Relaxed structures from a DFT study of an adatom of K on free-standing monolayer 2H-MoTe2

They can include metastable forms and reference structures, such as a clean host or a free molecule. Learned potentials proposed many of the starting structures, and made any amorphous part.

A slab (KMo36Te72, charge -1), relaxed in r2SCAN+rVV10:
109
Lattice="21.2375 0 0 -10.6187 18.3922 0 0 0 20" pbc="T T F"
Te 3.519 2.048 6.948
Te 7.067 2.04 6.949
Te 10.621 2.042 6.938
Te 14.175 2.04 6.949
Te 17.724 2.048 6.948
Te 0.002 2.14 6.868
Te -1.771 5.137 6.947
Te 1.776 5.137 6.947
Te 5.305 5.107 6.943
Te 8.85 5.102 6.947
Te 12.392 5.102 6.947
Te 15.937 5.107 6.943
Te -3.533 8.185 6.933
Te 0.002 8.19 6.934
Te 3.538 8.185 6.933
Te 7.078 8.168 6.946
Te 10.621 8.167 6.934
Te 14.164 8.168 6.946
Te -5.294 11.231 6.933
Te -1.762 11.245 6.938
Te 1.767 11.245 6.938
Te 5.3 11.231 6.934
Te -7.055 14.273 6.905
Te 0.003 14.312 6.932
Te 7.06 14.273 6.906
Te 10.621 14.252 6.915
Te -5.325 17.369 6.935
Te -1.771 17.375 6.94
Te 1.776 17.375 6.94
Te 5.33 17.369 6.936
Te 8.84 11.228 6.956
Te 12.402 11.228 6.956
Te -3.541 14.31 6.953
Te 3.546 14.31 6.954
Te -8.907 17.337 7.027
Te 8.912 17.337 7.027
Mo 3.559 0.009 8.734
Mo 10.621 0.006 8.733
Mo 17.683 0.009 8.734
Mo 0.002 0.247 8.745
Mo -1.733 3.095 8.739
Mo 1.737 3.095 8.739
Mo 5.295 3.067 8.74
Mo 8.85 3.054 8.736
Mo 12.392 3.054 8.736
Mo 15.948 3.067 8.74
Mo 7.076 6.123 8.736
Mo 10.621 6.133 8.735
Mo 14.166 6.123 8.736
Mo -3.543 6.158 8.735
Mo 0.002 6.162 8.736
Mo 3.548 6.158 8.735
Mo -5.294 9.195 8.733
Mo -1.764 9.201 8.732
Mo 1.769 9.201 8.732
Mo 5.299 9.195 8.733
Mo 8.856 9.175 8.735
Mo 12.386 9.175 8.735
Mo 10.621 12.244 8.738
Mo -7.038 12.264 8.734
Mo -3.533 12.252 8.732
Mo 0.003 12.276 8.731
Mo 3.538 12.252 8.732
Mo 7.043 12.264 8.734
Mo 8.827 15.16 8.736
Mo 12.415 15.16 8.735
Mo -5.337 15.322 8.733
Mo -1.756 15.332 8.732
Mo 1.761 15.332 8.732
Mo 5.342 15.322 8.734
Mo -3.546 18.385 8.734
Mo 3.551 18.384 8.735
Te -8.884 17.321 10.422
Te 8.889 17.322 10.422
Te 3.522 2.046 10.526
Te 7.072 2.038 10.523
Te 10.621 2.04 10.531
Te 14.171 2.038 10.523
Te 17.72 2.046 10.526
Te -1.775 5.147 10.523
Te 1.779 5.146 10.523
Te 5.306 5.112 10.529
Te 8.85 5.102 10.524
Te 12.392 5.102 10.524
Te 15.936 5.112 10.529
Te -3.533 8.188 10.532
Te 0.002 8.194 10.532
Te 3.537 8.188 10.532
Te 7.076 8.169 10.522
Te 10.621 8.167 10.535
Te 14.166 8.17 10.522
Te -5.292 11.23 10.531
Te -1.762 11.246 10.524
Te 1.767 11.246 10.525
Te 5.297 11.23 10.531
Te 8.837 11.225 10.515
Te 12.406 11.225 10.515
Te -3.54 14.309 10.51
Te 0.002 14.311 10.531
Te 3.544 14.309 10.511
Te -5.319 17.367 10.53
Te -1.769 17.372 10.525
Te 1.774 17.372 10.525
Te 5.323 17.367 10.53
Te 0.002 2.171 10.6
Te 10.621 14.249 10.556
Te -7.05 14.268 10.561
Te 7.055 14.269 10.562
K 10.622 18.316 13.132

A slab (KMo36Te72, charge -1), relaxed in r2SCAN+rVV10:
109
Lattice="21.2375 0 0 -10.6187 18.3922 0 0 0 20" pbc="T T F"
Te 5.224 17.323 6.842
Te 3.559 2.038 6.947
Te 7.087 2.042 6.938
Te 10.624 2.037 6.932
Te 14.165 2.019 6.939
Te 0.043 2.07 6.915
Te -1.757 5.145 6.901
Te 1.775 5.128 6.947
Te 5.316 5.112 6.926
Te 8.857 5.111 6.936
Te 12.4 5.1 6.936
Te 15.937 5.099 6.927
Te -3.542 8.171 6.947
Te 0.001 8.189 6.932
Te 3.542 8.182 6.938
Te 7.085 8.179 6.934
Te 10.622 8.176 6.926
Te 14.158 8.171 6.932
Te -5.313 11.237 6.925
Te -1.776 11.242 6.934
Te 1.76 11.241 6.927
Te 5.306 11.247 6.929
Te 12.386 11.24 6.929
Te 8.847 11.253 6.935
Te -7.084 14.305 6.946
Te -3.541 14.299 6.932
Te -0.013 14.298 6.926
Te 3.519 14.293 6.94
Te 7.062 14.323 6.934
Te 10.614 14.318 6.923
Te -8.812 17.364 6.897
Te -5.296 17.364 6.93
Te -1.774 17.361 6.928
Te 1.748 17.359 6.939
Te 17.75 2.013 7.007
Te 8.845 17.434 7.009
Mo 0.151 0.047 8.724
Mo 1.797 3.081 8.729
Mo 5.327 3.08 8.727
Mo 8.86 3.064 8.725
Mo 12.393 3.052 8.726
Mo 15.911 3.08 8.724
Mo -1.656 3.171 8.727
Mo -3.523 6.111 8.729
Mo 3.561 6.138 8.728
Mo 7.078 6.13 8.724
Mo 10.63 6.136 8.724
Mo 14.168 6.129 8.726
Mo -0.022 6.159 8.731
Mo -1.766 9.205 8.728
Mo 1.765 9.21 8.727
Mo 5.315 9.207 8.724
Mo 8.859 9.202 8.723
Mo 12.384 9.194 8.723
Mo 15.918 9.204 8.726
Mo 3.524 12.246 8.725
Mo 14.159 12.248 8.724
Mo -3.552 12.255 8.726
Mo -0.005 12.264 8.726
Mo 7.068 12.273 8.723
Mo 10.623 12.272 8.723
Mo -5.299 15.326 8.726
Mo -1.771 15.32 8.726
Mo 1.742 15.313 8.727
Mo 8.851 15.301 8.72
Mo -8.86 15.352 8.726
Mo 5.271 15.357 8.726
Mo 3.544 18.34 8.728
Mo 6.857 18.27 8.72
Mo -7.067 18.357 8.729
Mo -3.53 18.382 8.726
Mo -0.021 18.385 8.726
Te 17.737 2.019 10.413
Te 8.845 17.417 10.405
Te 3.565 2.038 10.508
Te 7.09 2.042 10.514
Te 10.622 2.038 10.519
Te 14.162 2.022 10.511
Te 0.055 2.075 10.52
Te 1.779 5.133 10.51
Te 5.319 5.114 10.526
Te 8.857 5.112 10.512
Te 12.397 5.102 10.513
Te 15.932 5.101 10.522
Te -3.544 8.173 10.506
Te 0.002 8.193 10.525
Te 3.545 8.185 10.513
Te 7.086 8.18 10.512
Te 10.621 8.176 10.519
Te 14.156 8.173 10.517
Te -5.314 11.238 10.524
Te -1.776 11.244 10.519
Te 1.76 11.242 10.524
Te 5.307 11.246 10.518
Te 12.385 11.239 10.516
Te 8.847 11.252 10.51
Te -7.084 14.303 10.503
Te -3.541 14.298 10.519
Te -0.013 14.298 10.527
Te 3.52 14.291 10.511
Te 7.064 14.318 10.511
Te 10.613 14.313 10.52
Te -5.293 17.363 10.523
Te -1.774 17.36 10.524
Te 1.746 17.359 10.514
Te -1.759 5.148 10.555
Te 5.227 17.323 10.607
Te -8.81 17.36 10.555
K 19.393 0.969 13.158

A slab (KMo36Te72, charge -1, net moment 2 μB), relaxed in r2SCAN+rVV10:
109
Lattice="21.2375 0 0 -10.6187 18.3922 0 0 0 20" pbc="T T F"
Te 10.616 2.044 6.936
Te 14.158 2.042 6.942
Te 17.699 2.037 6.938
Te 3.557 2.094 6.894
Te 7.076 2.054 6.947
Te -1.77 5.107 6.939
Te 1.775 5.121 6.942
Te 5.314 5.126 6.939
Te 8.849 5.111 6.937
Te 12.388 5.108 6.938
Te 15.926 5.107 6.94
Te -3.542 8.174 6.936
Te -0.001 8.176 6.934
Te 3.537 8.182 6.932
Te 7.073 8.174 6.934
Te 10.615 8.171 6.936
Te 14.154 8.176 6.938
Te -5.309 11.241 6.938
Te -1.768 11.235 6.937
Te 1.769 11.237 6.934
Te 5.298 11.232 6.93
Te 8.833 11.221 6.94
Te 12.374 11.239 6.946
Te -3.516 14.291 6.917
Te 0.006 14.299 6.934
Te 3.535 14.299 6.934
Te 7.065 14.289 6.943
Te 10.569 14.256 6.883
Te -5.292 17.364 6.943
Te -1.767 17.364 6.942
Te 1.767 17.367 6.936
Te 5.305 17.366 6.935
Te 0.018 2.038 6.953
Te -7.073 14.308 6.96
Te -8.799 17.339 7.011
Te 8.854 17.35 6.953
Mo 7.093 0.007 8.73
Mo 10.624 0.002 8.729
Mo 21.221 -0.001 8.738
Mo 3.631 0.132 8.73
Mo 1.814 3.08 8.731
Mo 5.296 3.09 8.735
Mo 8.854 3.072 8.731
Mo 12.384 3.064 8.73
Mo 15.932 3.062 8.733
Mo 19.457 3.067 8.73
Mo -3.542 6.132 8.729
Mo 0 6.139 8.729
Mo 7.083 6.141 8.731
Mo 10.618 6.13 8.73
Mo 14.156 6.132 8.73
Mo 3.543 6.152 8.73
Mo -1.768 9.192 8.728
Mo 1.768 9.196 8.728
Mo 5.303 9.197 8.729
Mo 8.84 9.182 8.731
Mo 12.38 9.19 8.73
Mo 15.926 9.193 8.729
Mo 7.058 12.24 8.73
Mo 14.156 12.243 8.73
Mo -3.528 12.266 8.729
Mo 0.004 12.257 8.728
Mo 3.538 12.258 8.728
Mo 10.585 12.261 8.735
Mo 12.278 15.184 8.729
Mo -5.24 15.306 8.731
Mo -1.764 15.304 8.729
Mo 1.772 15.321 8.728
Mo 5.297 15.322 8.729
Mo 8.854 15.274 8.732
Mo 3.536 18.386 8.729
Mo 7.062 18.39 8.731
Te -8.773 17.324 10.425
Te 10.617 2.042 10.523
Te 14.154 2.041 10.518
Te 17.696 2.04 10.523
Te 0.017 2.065 10.493
Te 7.08 2.052 10.516
Te -1.773 5.114 10.518
Te 1.776 5.128 10.517
Te 5.315 5.13 10.524
Te 8.85 5.111 10.523
Te 12.388 5.108 10.521
Te 15.926 5.111 10.52
Te -3.542 8.176 10.52
Te -0.001 8.178 10.522
Te 3.536 8.184 10.526
Te 7.072 8.175 10.525
Te 10.615 8.17 10.524
Te 14.155 8.176 10.521
Te -5.308 11.24 10.519
Te -1.767 11.235 10.519
Te 1.768 11.237 10.521
Te 5.296 11.231 10.527
Te 8.829 11.218 10.523
Te 12.378 11.236 10.516
Te -7.07 14.301 10.497
Te -3.514 14.289 10.541
Te 0.006 14.299 10.522
Te 3.533 14.298 10.523
Te 7.06 14.284 10.516
Te 8.831 17.337 10.495
Te -5.285 17.365 10.515
Te -1.765 17.363 10.515
Te 1.766 17.366 10.52
Te 5.297 17.364 10.522
Te 3.558 2.092 10.569
Te 10.571 14.256 10.58
K -10.488 18.324 13.117

A slab (KMo36Te72, charge -1, net moment 2 μB), relaxed in HSE06:
109
Lattice="21.0747 0 0 -10.5374 18.2512 0 0 0 20" pbc="T T F"
Te 7.04 2.039 6.948
Te 10.546 2.029 6.94
Te 14.053 2.025 6.937
Te 3.555 2.11 6.884
Te -1.75 5.057 6.931
Te 1.767 5.107 6.918
Te 5.279 5.103 6.944
Te 8.788 5.08 6.935
Te 12.3 5.073 6.94
Te 15.814 5.061 6.947
Te -3.514 8.107 6.935
Te -0.002 8.107 6.942
Te 3.51 8.128 6.927
Te 7.021 8.121 6.934
Te 10.536 8.115 6.936
Te 14.048 8.12 6.94
Te -1.757 11.146 6.934
Te 1.75 11.149 6.931
Te 5.249 11.145 6.929
Te 8.757 11.138 6.935
Te -5.272 11.161 6.933
Te -3.48 14.179 6.911
Te 0.007 14.186 6.932
Te 3.497 14.183 6.93
Te 10.46 14.16 6.883
Te -5.214 17.232 6.919
Te -1.736 17.229 6.934
Te 1.755 17.229 6.933
Te 5.24 17.225 6.94
Te 8.708 17.179 6.888
Te 0.048 1.997 7.005
Te 17.57 2.004 6.955
Te 12.274 11.171 6.953
Te -7.029 14.227 6.972
Te 6.989 14.17 6.952
Te -8.743 17.258 7.054
Mo 3.699 0.168 8.723
Mo 12.303 3.043 8.725
Mo 15.805 3.026 8.73
Mo -1.767 3.057 8.729
Mo 1.862 3.132 8.727
Mo 5.287 3.082 8.727
Mo 8.799 3.058 8.723
Mo -3.498 6.082 8.725
Mo 0 6.075 8.725
Mo 3.504 6.125 8.725
Mo 7.04 6.107 8.724
Mo 10.542 6.09 8.724
Mo 14.055 6.089 8.724
Mo -5.264 9.129 8.721
Mo -1.761 9.122 8.721
Mo 1.759 9.131 8.722
Mo 5.258 9.131 8.723
Mo 8.774 9.121 8.725
Mo 12.284 9.128 8.724
Mo 6.996 12.134 8.727
Mo -7.019 12.16 8.722
Mo -3.505 12.166 8.72
Mo 0.002 12.16 8.721
Mo 3.5 12.161 8.723
Mo 10.481 12.173 8.73
Mo 12.144 15.076 8.724
Mo -5.17 15.199 8.723
Mo -1.74 15.19 8.721
Mo 1.756 15.199 8.723
Mo 5.231 15.197 8.728
Mo 8.748 15.179 8.732
Mo -3.468 18.249 8.722
Mo 0.015 18.245 8.722
Mo 3.497 18.249 8.727
Mo 6.997 18.206 8.733
Mo 10.347 18.154 8.734
Te 0.049 2.02 10.433
Te -8.716 17.246 10.365
Te 7.044 2.037 10.499
Te 10.544 2.028 10.506
Te 14.047 2.025 10.516
Te 17.567 2.009 10.505
Te -1.752 5.067 10.519
Te 1.769 5.114 10.531
Te 5.28 5.107 10.505
Te 8.789 5.079 10.511
Te 12.299 5.074 10.507
Te 15.812 5.067 10.504
Te -3.514 8.111 10.509
Te -0.003 8.111 10.502
Te 3.509 8.13 10.518
Te 7.02 8.12 10.513
Te 10.537 8.114 10.511
Te 14.05 8.121 10.505
Te -1.757 11.147 10.506
Te 1.747 11.149 10.512
Te 5.245 11.143 10.518
Te 8.755 11.134 10.519
Te -5.269 11.16 10.509
Te 12.28 11.167 10.497
Te -7.023 14.22 10.471
Te -3.478 14.177 10.531
Te 0.005 14.184 10.51
Te 3.492 14.181 10.518
Te 6.983 14.161 10.505
Te -5.206 17.231 10.525
Te -1.735 17.227 10.508
Te 1.75 17.228 10.513
Te 5.228 17.222 10.517
Te 3.559 2.109 10.566
Te 10.466 14.158 10.574
Te 8.688 17.168 10.566
K -10.326 18.198 13.117

A slab (KMo36Te72, charge -1), relaxed in HSE06:
109
Lattice="21.0747 0 0 -10.5374 18.2512 0 0 0 20" pbc="T T F"
Te 0 2.16 6.842
Te 5.257 5.068 6.948
Te 15.818 5.068 6.95
Te -0.001 8.142 6.944
Te 10.538 8.096 6.948
Te -5.252 11.143 6.944
Te 5.252 11.144 6.942
Te 10.538 14.12 6.929
Te -7.003 14.157 6.919
Te 0 14.208 6.949
Te 7.004 14.158 6.918
Te -5.301 17.237 6.944
Te 5.302 17.237 6.943
Te 3.469 2.033 6.972
Te 6.998 2.021 6.974
Te 10.538 2.024 6.951
Te 14.078 2.021 6.975
Te 17.605 2.033 6.973
Te -1.758 5.11 6.971
Te 1.757 5.111 6.97
Te 8.776 5.058 6.959
Te 12.3 5.058 6.96
Te -3.506 8.129 6.954
Te 3.505 8.129 6.952
Te 7.015 8.098 6.957
Te 14.06 8.098 6.959
Te 8.763 11.131 6.972
Te 12.313 11.131 6.973
Te -1.751 11.169 6.954
Te 1.751 11.169 6.953
Te -3.524 14.205 6.976
Te 3.524 14.206 6.975
Te -1.764 17.243 6.957
Te 1.764 17.243 6.957
Te -8.871 17.195 7.073
Te 8.872 17.196 7.074
Mo 3.53 0.001 8.746
Mo 10.537 0.006 8.743
Mo 17.544 0.001 8.747
Mo 8.782 3.03 8.742
Mo 12.293 3.029 8.743
Mo 5.236 3.061 8.748
Mo 15.838 3.06 8.749
Mo -3.529 6.113 8.745
Mo 0 6.143 8.747
Mo 3.529 6.113 8.743
Mo 7.01 6.068 8.741
Mo 10.537 6.076 8.741
Mo 14.065 6.068 8.743
Mo -5.258 9.131 8.742
Mo -1.746 9.144 8.743
Mo 1.746 9.144 8.742
Mo 5.258 9.132 8.74
Mo 8.779 9.091 8.74
Mo 12.296 9.091 8.742
Mo 10.537 12.131 8.746
Mo -6.972 12.16 8.744
Mo -3.511 12.156 8.743
Mo 0 12.188 8.742
Mo 3.512 12.157 8.741
Mo 6.973 12.16 8.742
Mo 8.764 15.004 8.746
Mo 12.311 15.003 8.747
Mo -5.307 15.217 8.745
Mo -1.746 15.219 8.743
Mo 1.746 15.219 8.743
Mo 5.308 15.217 8.744
Mo -3.533 18.228 8.745
Mo 3.534 18.228 8.745
Mo 0.001 0.345 8.756
Mo -1.698 3.083 8.752
Mo 1.698 3.085 8.751
Te -8.853 17.181 10.397
Te 8.854 17.182 10.397
Te 3.477 2.032 10.525
Te 7.003 2.021 10.515
Te 10.537 2.024 10.533
Te 14.071 2.021 10.516
Te 17.598 2.031 10.526
Te -1.762 5.122 10.523
Te 1.763 5.123 10.522
Te 5.26 5.074 10.539
Te 8.777 5.059 10.522
Te 12.297 5.059 10.523
Te 15.815 5.073 10.541
Te -3.506 8.132 10.532
Te 0 8.147 10.543
Te 3.507 8.133 10.53
Te 7.015 8.099 10.522
Te 10.537 8.096 10.533
Te 14.059 8.099 10.524
Te -5.25 11.142 10.541
Te 5.25 11.142 10.539
Te 8.759 11.126 10.512
Te 12.315 11.126 10.513
Te -1.75 11.17 10.53
Te 1.751 11.17 10.529
Te -3.521 14.204 10.51
Te 0 14.207 10.536
Te 3.522 14.204 10.509
Te -5.294 17.236 10.545
Te -1.761 17.242 10.529
Te 1.761 17.242 10.529
Te 5.294 17.235 10.545
Te 10.537 14.112 10.561
Te -6.999 14.152 10.57
Te 6.999 14.152 10.569
Te 0.001 2.185 10.652
K 10.539 18.132 13.158

A slab (KMo36Te72, charge -1), relaxed in HSE06:
109
Lattice="21.0747 0 0 -10.5374 18.2512 0 0 0 20" pbc="T T F"
Te 14.053 2.025 6.945
Te 3.551 2.115 6.881
Te -1.743 5.06 6.938
Te 1.772 5.127 6.918
Te 8.785 5.079 6.944
Te 12.299 5.069 6.948
Te -3.511 8.106 6.942
Te 3.511 8.141 6.933
Te 7.019 8.122 6.943
Te 10.535 8.11 6.946
Te 14.05 8.113 6.948
Te -1.757 11.15 6.943
Te 8.756 11.134 6.943
Te -5.269 11.154 6.946
Te 1.748 11.158 6.939
Te 5.248 11.151 6.938
Te 10.461 14.147 6.896
Te -3.483 14.178 6.916
Te 0.001 14.193 6.945
Te 3.496 14.19 6.938
Te -1.752 17.234 6.943
Te 1.75 17.234 6.941
Te 5.247 17.229 6.949
Te 8.724 17.178 6.906
Te 0.066 2 7.017
Te 7.026 2.044 6.959
Te 10.539 2.029 6.951
Te 17.579 2.007 6.956
Te 5.275 5.112 6.953
Te 15.817 5.059 6.956
Te -0.001 8.116 6.951
Te 12.275 11.158 6.958
Te -7.029 14.206 6.976
Te 6.988 14.168 6.953
Te -8.742 17.224 7.044
Te -5.25 17.236 6.958
Mo 7.055 0.004 8.732
Mo 14.033 -0.001 8.733
Mo 3.629 0.197 8.733
Mo 12.303 3.041 8.733
Mo 15.811 3.022 8.736
Mo -1.762 3.058 8.734
Mo 5.27 3.093 8.737
Mo 8.791 3.06 8.733
Mo 1.873 3.163 8.734
Mo -3.493 6.083 8.732
Mo 0.005 6.083 8.732
Mo 3.508 6.143 8.733
Mo 7.038 6.109 8.734
Mo 10.541 6.084 8.733
Mo 14.054 6.083 8.733
Mo -5.261 9.121 8.731
Mo -1.762 9.126 8.73
Mo 1.761 9.141 8.731
Mo 5.258 9.138 8.732
Mo 8.773 9.118 8.734
Mo 12.285 9.12 8.733
Mo 6.995 12.138 8.734
Mo 14.05 12.146 8.732
Mo -3.502 12.169 8.731
Mo -0.001 12.164 8.73
Mo 3.499 12.168 8.731
Mo 10.485 12.159 8.738
Mo 12.155 15.064 8.734
Mo -5.18 15.171 8.733
Mo -1.752 15.197 8.731
Mo 1.755 15.207 8.731
Mo 5.237 15.198 8.734
Mo 8.745 15.165 8.738
Mo 10.391 18.145 8.739
Mo 0.004 18.244 8.731
Mo 7.006 18.217 8.737
Te 0.066 2.023 10.43
Te -8.718 17.212 10.397
Te 7.03 2.043 10.508
Te 10.539 2.027 10.513
Te 14.049 2.024 10.522
Te 17.576 2.012 10.513
Te -1.745 5.067 10.524
Te 1.772 5.134 10.546
Te 5.276 5.116 10.515
Te 8.786 5.079 10.522
Te 12.299 5.07 10.517
Te 15.817 5.064 10.51
Te -3.51 8.109 10.519
Te -0.001 8.118 10.509
Te 3.51 8.143 10.53
Te 7.018 8.123 10.522
Te 10.536 8.109 10.52
Te 14.052 8.114 10.515
Te -1.757 11.149 10.517
Te 5.245 11.15 10.526
Te 8.753 11.131 10.526
Te -5.267 11.153 10.515
Te 1.747 11.158 10.522
Te 12.279 11.154 10.51
Te -7.025 14.198 10.488
Te -3.48 14.176 10.547
Te 0.001 14.192 10.516
Te 3.493 14.188 10.525
Te 6.982 14.162 10.516
Te -5.242 17.236 10.506
Te -1.75 17.233 10.519
Te 1.747 17.233 10.521
Te 5.237 17.227 10.519
Te 3.552 2.116 10.587
Te 10.464 14.145 10.576
Te 8.704 17.167 10.556
K -10.376 18.244 13.119

A slab (KMo36Te72, charge -2, net moment 1 μB), relaxed in r2SCAN+rVV10:
109
Lattice="21.2375 0 0 -10.6187 18.3922 0 0 0 20" pbc="T T F"
Te 3.62 2.092 6.885
Te 10.608 2.035 7.043
Te 14.135 2.036 7.047
Te 17.637 2.012 6.988
Te 8.849 5.111 7.04
Te 12.382 5.107 7.043
Te 15.922 5.095 7.05
Te -3.535 8.174 7.043
Te -0.001 8.218 7
Te 3.528 8.178 7.038
Te 7.065 8.173 7.042
Te 10.611 8.173 7.043
Te 14.158 8.177 7.048
Te -5.309 11.247 7.043
Te -1.769 11.242 7.042
Te 1.768 11.244 7.04
Te 5.293 11.235 7.036
Te 8.828 11.227 7.047
Te 12.372 11.245 7.05
Te -3.504 14.285 6.999
Te 0.001 14.305 7.041
Te 3.526 14.3 7.035
Te 7.057 14.295 7.044
Te 10.558 14.271 6.988
Te -1.775 17.362 7.038
Te 1.755 17.363 7.036
Te 5.288 17.359 7.044
Te 0.026 2.098 7.108
Te 7.084 2.05 7.05
Te -1.76 5.102 7.07
Te 1.76 5.107 7.087
Te 5.316 5.113 7.05
Te -7.082 14.321 7.07
Te -8.792 17.369 7.108
Te -5.319 17.367 7.088
Te 8.853 17.375 7.067
Mo 0 0.002 8.843
Mo 7.111 0.01 8.835
Mo 17.648 0.018 8.836
Mo 3.603 0.251 8.833
Mo 2.017 3 8.833
Mo 15.914 3.033 8.838
Mo 19.304 3.014 8.832
Mo 5.284 3.053 8.841
Mo 8.857 3.076 8.837
Mo 12.37 3.062 8.836
Mo 7.09 6.136 8.837
Mo 10.614 6.131 8.836
Mo 14.149 6.126 8.835
Mo 17.679 6.137 8.833
Mo 3.562 6.157 8.834
Mo -0.012 6.255 8.834
Mo -5.303 9.202 8.833
Mo -1.752 9.203 8.833
Mo 1.751 9.205 8.833
Mo 5.294 9.202 8.834
Mo 8.834 9.185 8.836
Mo 12.377 9.194 8.835
Mo 7.053 12.248 8.835
Mo 14.153 12.246 8.833
Mo -3.526 12.277 8.833
Mo 0.002 12.265 8.832
Mo 3.534 12.265 8.833
Mo 10.582 12.269 8.838
Mo 12.26 15.213 8.832
Mo -5.209 15.257 8.834
Mo -1.773 15.31 8.833
Mo 1.769 15.324 8.833
Mo 5.284 15.315 8.835
Mo 8.838 15.278 8.836
Mo -0.005 18.38 8.834
Mo 3.513 18.38 8.835
Te 0.024 2.137 10.531
Te -8.758 17.347 10.53
Te 7.088 2.048 10.624
Te 10.608 2.034 10.628
Te 14.132 2.034 10.625
Te -1.765 5.108 10.593
Te 1.764 5.113 10.579
Te 5.315 5.118 10.624
Te 8.849 5.112 10.633
Te 12.383 5.107 10.627
Te 15.922 5.1 10.62
Te -3.535 8.176 10.621
Te 3.527 8.18 10.629
Te 7.063 8.174 10.628
Te 10.612 8.174 10.628
Te 14.16 8.178 10.62
Te -5.308 11.246 10.621
Te -1.769 11.242 10.623
Te 1.767 11.245 10.625
Te 5.291 11.234 10.632
Te 8.826 11.225 10.625
Te 12.376 11.243 10.62
Te -7.08 14.313 10.594
Te 0.001 14.304 10.625
Te 3.525 14.299 10.632
Te 7.052 14.291 10.624
Te -5.312 17.367 10.579
Te -1.773 17.36 10.629
Te 1.754 17.361 10.632
Te 5.282 17.358 10.624
Te 8.828 17.36 10.588
Te 17.639 2.014 10.683
Te -0.002 8.22 10.667
Te -3.503 14.284 10.667
Te 10.562 14.272 10.683
Te 3.613 2.089 10.789
K 0.132 0.076 13.115

A slab (KMo36Te72, charge -2, net moment 3 μB), relaxed in r2SCAN+rVV10:
109
Lattice="21.2375 0 0 -10.6187 18.3922 0 0 0 20" pbc="T T F"
Te 3.604 2.08 6.899
Te 7.086 2.046 7.031
Te 10.61 2.035 7.022
Te 14.136 2.034 7.024
Te 17.645 2.021 6.97
Te -1.77 5.114 7.029
Te 1.763 5.121 7.044
Te 5.316 5.112 7.03
Te 8.847 5.107 7.022
Te 12.38 5.103 7.025
Te 15.917 5.095 7.03
Te -3.539 8.176 7.024
Te -0.002 8.204 6.994
Te 3.532 8.18 7.019
Te 7.068 8.17 7.021
Te 10.61 8.169 7.025
Te 14.153 8.171 7.021
Te -5.308 11.24 7.024
Te -1.767 11.241 7.02
Te 1.768 11.243 7.023
Te 5.297 11.235 7.02
Te 8.83 11.224 7.024
Te 12.371 11.237 7.03
Te -7.074 14.302 7.031
Te -3.515 14.289 6.996
Te 0.002 14.302 7.023
Te 3.531 14.3 7.016
Te 7.067 14.298 7.028
Te 10.573 14.27 6.971
Te -5.302 17.358 7.045
Te -1.769 17.36 7.02
Te 1.759 17.361 7.021
Te 5.297 17.363 7.028
Te 8.859 17.376 7.031
Te 0.02 2.099 7.083
Te -8.791 17.36 7.084
Mo 7.106 0 8.813
Mo 17.674 0.02 8.811
Mo 3.624 0.187 8.807
Mo 1.974 3.043 8.806
Mo 15.914 3.031 8.815
Mo 5.289 3.053 8.817
Mo 8.859 3.07 8.817
Mo 12.371 3.057 8.817
Mo 19.311 3.053 8.804
Mo 7.089 6.136 8.817
Mo 10.612 6.126 8.817
Mo 14.146 6.128 8.814
Mo 17.682 6.134 8.809
Mo -0.015 6.212 8.809
Mo 3.554 6.153 8.811
Mo -1.753 9.203 8.811
Mo 1.753 9.202 8.813
Mo 5.302 9.197 8.815
Mo 8.834 9.184 8.816
Mo 12.38 9.186 8.814
Mo 15.922 9.192 8.811
Mo 7.061 12.247 8.815
Mo 14.153 12.245 8.81
Mo -3.525 12.272 8.812
Mo 0.001 12.261 8.814
Mo 3.535 12.266 8.815
Mo 10.582 12.266 8.816
Mo 12.299 15.197 8.805
Mo -5.246 15.273 8.811
Mo -1.773 15.309 8.814
Mo 1.772 15.32 8.816
Mo 5.289 15.315 8.815
Mo 8.855 15.295 8.811
Mo -0.002 18.384 8.816
Mo 3.519 18.383 8.815
Mo 10.613 18.389 8.815
Te 0.017 2.135 10.502
Te -8.762 17.34 10.502
Te 7.086 2.043 10.6
Te 10.611 2.034 10.611
Te 14.136 2.034 10.607
Te 17.65 2.024 10.649
Te -1.774 5.117 10.583
Te 1.765 5.124 10.572
Te 5.313 5.115 10.6
Te 8.847 5.107 10.612
Te 12.382 5.104 10.607
Te 15.92 5.099 10.595
Te -3.539 8.175 10.596
Te -0.003 8.202 10.628
Te 3.53 8.179 10.607
Te 7.067 8.171 10.61
Te 10.612 8.17 10.606
Te 14.156 8.172 10.605
Te -5.308 11.239 10.597
Te -1.769 11.239 10.605
Te 1.767 11.241 10.605
Te 5.296 11.234 10.609
Te 8.829 11.224 10.606
Te 12.376 11.237 10.596
Te -7.074 14.297 10.585
Te -3.517 14.288 10.629
Te 0.001 14.301 10.606
Te 3.531 14.299 10.614
Te 7.066 14.295 10.597
Te 10.578 14.273 10.65
Te -5.298 17.358 10.574
Te -1.77 17.359 10.608
Te 1.759 17.361 10.61
Te 5.295 17.364 10.597
Te 8.835 17.362 10.573
Te 3.596 2.076 10.722
K 0.142 0.081 13.101
